Relaxed structures: Cmcm NiB(010) on P42/mnm MgSb2O6(100)

10 cells of NiB(010) on 2 of MgSb2O6(100), with [301] along [001]; the film is strained by +0.7% and −0.7% in the plane and +0.1% along its normal. The learned potential PET-MAD placed the film on the substrate, for up to three pairs of terminations. DFT then relaxed up to 6 Å on each side of the interface, with the rest of the substrate held and the rest of the film rigid, and the same atoms of each slab alone.

The interface (60 B, 16 Mg, 60 Ni, 96 O and 32 Sb atoms), relaxed in r2SCAN+rVV10:
264
Lattice="0 9.2538 0 -9.3006 0 0 0 0 43.2" pbc="T T F"
O -6.383 2.961 6.865
O -1.733 2.961 6.865
O -6.38 6.292 6.866
O -1.729 6.292 6.866
O -6.156 0 6.995
O -1.505 0 6.995
Mg -6.933 4.627 7.839
Mg -2.282 4.627 7.839
Sb -6.891 1.557 7.973
Sb -2.241 1.557 7.973
Sb -6.89 7.695 7.973
Sb -2.24 7.695 7.973
O -7.99 0 8.699
O -3.34 0 8.699
O -8.031 3.017 8.81
O -3.381 3.017 8.81
O -8.033 6.237 8.809
O -3.382 6.237 8.809
O -5.622 1.556 9.45
O -0.971 1.556 9.45
O -5.605 4.627 9.416
O -0.955 4.627 9.416
O -5.623 7.698 9.451
O -0.973 7.698 9.451
Mg -9.277 0 10.328
Mg -4.627 0 10.328
Sb -4.665 3.082 10.301
Sb -0.014 3.082 10.301
Sb -4.665 6.173 10.3
Sb -0.015 6.173 10.3
O -8.358 1.589 11.211
O -3.708 1.589 11.211
O -8.414 4.628 11.178
O -3.764 4.628 11.178
O -8.358 7.665 11.211
O -3.708 7.665 11.211
O -6.045 3.043 11.728
O -1.395 3.043 11.728
O -6.044 6.211 11.729
O -1.394 6.211 11.729
O -6.079 0.001 11.766
O -1.429 0.001 11.766
Sb -6.975 1.55 12.644
Sb -2.325 1.55 12.644
Mg -6.975 4.627 12.644
Mg -2.325 4.627 12.644
Sb -6.975 7.703 12.644
Sb -2.325 7.703 12.644
O -7.864 0 13.532
O -3.213 0 13.532
O -7.896 3.041 13.565
O -3.246 3.041 13.565
O -7.896 6.212 13.565
O -3.246 6.212 13.565
O -5.571 1.585 14.048
O -0.921 1.585 14.048
O -5.571 7.668 14.048
O -0.921 7.668 14.048
O -5.539 4.627 14.081
O -0.888 4.627 14.081
Mg -4.65 0 14.969
Mg 0 0 14.969
Sb -4.65 3.076 14.969
Sb 0 3.076 14.969
Sb -4.65 6.177 14.969
Sb 0 6.177 14.969
O -8.38 1.585 15.89
O -3.729 1.585 15.89
O -8.412 4.627 15.858
O -3.762 4.627 15.858
O -8.38 7.668 15.89
O -3.729 7.668 15.89
O -6.087 0 16.406
O -1.437 0 16.406
O -6.055 3.041 16.374
O -1.404 3.041 16.374
O -6.055 6.212 16.374
O -1.404 6.212 16.374
Sb -6.975 1.55 17.294
Sb -2.325 1.55 17.294
Mg -6.975 4.627 17.294
Mg -2.325 4.627 17.294
Sb -6.975 7.703 17.294
Sb -2.325 7.703 17.294
O -7.864 0 18.183
O -3.213 0 18.183
O -7.896 3.041 18.215
O -3.246 3.041 18.215
O -7.896 6.212 18.215
O -3.246 6.212 18.215
O -5.571 1.585 18.699
O -0.921 1.585 18.699
O -5.539 4.627 18.731
O -0.888 4.627 18.731
O -5.571 7.668 18.699
O -0.921 7.668 18.699
Mg -4.65 0 19.62
Mg 0 0 19.62
Sb -4.65 3.076 19.62
Sb 0 3.076 19.62
Sb -4.65 6.177 19.62
Sb 0 6.177 19.62
O -8.396 1.585 20.506
O -3.691 1.587 20.529
O -8.409 4.627 20.495
O -3.752 4.627 20.513
O -8.351 7.659 20.508
O -3.729 7.655 20.555
O -6.096 0.049 21.043
O -6.057 3.048 21.046
O -6.024 6.203 21.045
O -1.364 3.037 21.056
O -1.384 6.211 21.068
O -1.426 9.203 21.075
Sb -2.267 1.513 21.939
Sb -7.07 1.589 21.944
Sb -6.934 7.734 21.91
Mg -7.01 4.622 21.971
Mg -2.28 4.622 22.006
Sb -2.355 7.671 21.981
O -7.937 9.245 22.727
O -3.252 2.989 22.803
O -7.903 6.253 22.796
O -3.249 9.238 22.82
O -8.011 3.065 22.883
O -3.296 6.194 22.942
O -5.681 1.522 23.321
O -5.652 7.666 23.421
O -1.009 1.556 23.46
O -5.631 4.536 23.533
O -0.907 4.728 23.544
O -1.046 7.712 23.471
Sb -4.623 2.933 24.144
Mg -9.172 0.087 24.245
Sb -9.203 6.272 24.231
Mg -4.661 9.186 24.189
Sb -4.663 6.079 24.427
Sb 0 3.053 24.543
O -8.07 1.585 25.129
O -3.7 4.249 25.193
O -8.41 7.777 25.155
O -4.132 1.462 25.265
O -8.308 4.875 25.298
O -3.303 8.201 25.969
Ni -7.456 1.86 26.959
Ni -8.341 8.198 27.035
Ni -1.714 0.057 27.106
Ni -4.738 1.027 27.053
Ni -0.934 2.679 27.053
Ni -3.634 3.785 27.106
Ni -9.249 5.455 27.081
Ni -2.654 6.323 27.132
Ni -5.661 7.231 27.124
Ni -6.505 4.586 27.171
B -3.644 8.281 27.302
B -6.48 9.188 27.489
B -9.246 0.852 27.554
B -2.747 1.84 27.621
B -5.568 2.779 27.58
B -1.784 4.569 27.578
B -0.88 7.327 27.587
B -8.368 3.597 27.659
B -4.613 5.514 27.655
B -7.426 6.41 27.664
B -5.052 8.738 28.411
B -7.853 0.389 28.496
B -4.149 2.31 28.544
B -2.278 7.841 28.534
B -1.351 1.34 28.595
B -6.956 3.158 28.576
B -0.441 4.075 28.594
B -3.2 5.07 28.625
B -6.017 5.938 28.627
B -8.809 6.87 28.594
Ni -3.238 0.393 29.095
Ni -6.013 1.312 29.126
Ni -4.133 6.937 29.131
Ni -8.801 2.208 29.169
Ni -2.284 3.208 29.184
Ni -5.058 4.107 29.201
Ni -7.889 5.016 29.209
Ni -1.33 5.955 29.211
Ni -6.939 7.837 29.18
Ni -0.406 8.717 29.177
Ni -4.147 2.24 30.648
Ni -2.293 7.826 30.641
Ni -5.061 8.743 30.637
Ni -7.854 0.401 30.655
Ni -1.367 1.319 30.658
Ni -6.937 3.159 30.661
Ni -0.419 4.089 30.676
Ni -3.212 5.054 30.676
Ni -5.994 5.97 30.672
Ni -8.782 6.882 30.678
B -3.22 0.402 31.216
B -6.004 1.321 31.22
B -8.796 2.243 31.237
B -2.287 3.179 31.237
B -5.073 4.101 31.241
B -7.863 5.024 31.245
B -1.351 5.962 31.242
B -4.14 6.901 31.222
B -6.928 7.819 31.233
B -0.422 8.732 31.23
B -4.608 0.868 32.239
B -7.398 1.793 32.239
B -0.888 2.718 32.239
B -3.678 3.644 32.239
B -6.468 4.569 32.239
B -9.258 5.494 32.239
B -2.748 6.42 32.239
B -5.538 7.345 32.239
B -8.328 8.271 32.239
B -1.818 9.196 32.239
Ni -9.259 0.867 32.8
Ni -2.749 1.792 32.8
Ni -5.539 2.717 32.8
Ni -8.329 3.643 32.8
Ni -1.819 4.568 32.8
Ni -4.609 5.494 32.8
Ni -7.399 6.419 32.8
Ni -0.889 7.344 32.8
Ni -3.679 8.27 32.8
Ni -6.469 9.195 32.8
Ni -4.608 0.868 34.286
Ni -7.399 1.793 34.286
Ni -0.888 2.719 34.286
Ni -3.678 3.644 34.286
Ni -6.468 4.569 34.286
Ni -9.259 5.495 34.286
Ni -2.748 6.42 34.286
Ni -5.538 7.346 34.286
Ni -8.329 8.271 34.286
Ni -1.818 9.196 34.286
B -9.258 0.871 34.894
B -2.748 1.796 34.894
B -5.538 2.721 34.894
B -8.328 3.647 34.894
B -1.818 4.572 34.894
B -4.608 5.498 34.894
B -7.398 6.423 34.894
B -0.888 7.348 34.894
B -3.678 8.274 34.894
B -6.468 9.199 34.894
B -7.863 0.408 35.924
B -1.353 1.333 35.924
B -4.143 2.259 35.924
B -6.933 3.184 35.924
B -0.422 4.109 35.924
B -3.213 5.035 35.924
B -6.003 5.96 35.924
B -8.793 6.885 35.924
B -2.283 7.811 35.924
B -5.073 8.736 35.924
Ni -3.212 0.411 36.331
Ni -6.003 1.336 36.331
Ni -8.793 2.261 36.331
Ni -2.282 3.187 36.331
Ni -5.072 4.112 36.331
Ni -7.863 5.037 36.331
Ni -1.352 5.963 36.331
Ni -4.143 6.888 36.331
Ni -6.933 7.814 36.331
Ni -0.422 8.739 36.331

The strained slab of Cmcm NiB(010) alone (60 B and 60 Ni atoms), relaxed in r2SCAN+rVV10:
120
Lattice="0 9.2538 0 -9.3006 0 0 0 0 22.4" pbc="T T F"
Ni -4.607 0.854 6.605
Ni -7.397 1.779 6.605
Ni -0.887 2.704 6.605
Ni -3.677 3.63 6.605
Ni -6.467 4.555 6.605
Ni -9.257 5.481 6.605
Ni -2.747 6.406 6.605
Ni -5.537 7.331 6.605
Ni -8.327 8.257 6.605
Ni -1.817 9.182 6.605
B -9.257 0.853 6.983
B -2.747 1.779 6.983
B -5.537 2.704 6.983
B -8.327 3.63 6.983
B -1.817 4.555 6.983
B -4.607 5.48 6.983
B -7.397 6.406 6.983
B -0.887 7.331 6.983
B -3.677 8.256 6.983
B -6.467 9.182 6.983
B -7.862 0.391 8.022
B -1.352 1.316 8.022
B -4.142 2.241 8.022
B -6.932 3.167 8.022
B -0.422 4.092 8.022
B -3.212 5.018 8.022
B -6.002 5.943 8.022
B -8.792 6.868 8.022
B -2.282 7.794 8.022
B -5.072 8.719 8.022
Ni -3.212 0.391 8.642
Ni -6.002 1.316 8.642
Ni -8.792 2.241 8.642
Ni -2.282 3.167 8.642
Ni -5.072 4.092 8.642
Ni -7.862 5.017 8.642
Ni -1.352 5.943 8.642
Ni -4.142 6.868 8.642
Ni -6.932 7.794 8.642
Ni -0.422 8.719 8.642
Ni -7.862 0.39 10.119
Ni -1.351 1.316 10.119
Ni -4.142 2.241 10.119
Ni -6.932 3.167 10.119
Ni -0.422 4.092 10.119
Ni -3.212 5.017 10.119
Ni -6.002 5.943 10.119
Ni -8.792 6.868 10.119
Ni -2.282 7.793 10.119
Ni -5.072 8.719 10.119
B -3.212 0.39 10.693
B -6.002 1.315 10.693
B -8.792 2.241 10.693
B -2.282 3.166 10.693
B -5.072 4.091 10.693
B -7.862 5.017 10.693
B -1.352 5.942 10.693
B -4.142 6.868 10.693
B -6.932 7.793 10.693
B -0.422 8.718 10.693
B -4.607 0.853 11.701
B -7.397 1.778 11.701
B -0.887 2.704 11.701
B -3.677 3.629 11.701
B -6.467 4.554 11.701
B -9.257 5.48 11.701
B -2.747 6.405 11.701
B -5.537 7.33 11.701
B -8.327 8.256 11.701
B -1.817 9.181 11.701
Ni -9.258 0.852 12.262
Ni -2.748 1.777 12.262
Ni -5.538 2.703 12.262
Ni -8.328 3.628 12.262
Ni -1.818 4.553 12.262
Ni -4.608 5.479 12.262
Ni -7.398 6.404 12.262
Ni -0.888 7.33 12.262
Ni -3.678 8.255 12.262
Ni -6.468 9.18 12.262
Ni -4.607 0.853 13.748
Ni -7.397 1.779 13.748
Ni -0.887 2.704 13.748
Ni -3.677 3.629 13.748
Ni -6.467 4.555 13.748
Ni -9.258 5.48 13.748
Ni -2.747 6.405 13.748
Ni -5.537 7.331 13.748
Ni -8.328 8.256 13.748
Ni -1.817 9.182 13.748
B -9.257 0.856 14.356
B -2.747 1.782 14.356
B -5.537 2.707 14.356
B -8.327 3.632 14.356
B -1.817 4.558 14.356
B -4.607 5.483 14.356
B -7.397 6.408 14.356
B -0.887 7.334 14.356
B -3.677 8.259 14.356
B -6.467 9.184 14.356
B -7.862 0.393 15.386
B -1.351 1.318 15.386
B -4.142 2.244 15.386
B -6.932 3.169 15.386
B -0.421 4.095 15.386
B -3.212 5.02 15.386
B -6.002 5.945 15.386
B -8.792 6.871 15.386
B -2.281 7.796 15.386
B -5.072 8.721 15.386
Ni -3.211 0.396 15.793
Ni -6.002 1.321 15.793
Ni -8.792 2.247 15.793
Ni -2.281 3.172 15.793
Ni -5.071 4.097 15.793
Ni -7.862 5.023 15.793
Ni -1.351 5.948 15.793
Ni -4.141 6.874 15.793
Ni -6.932 7.799 15.793
Ni -0.421 8.724 15.793
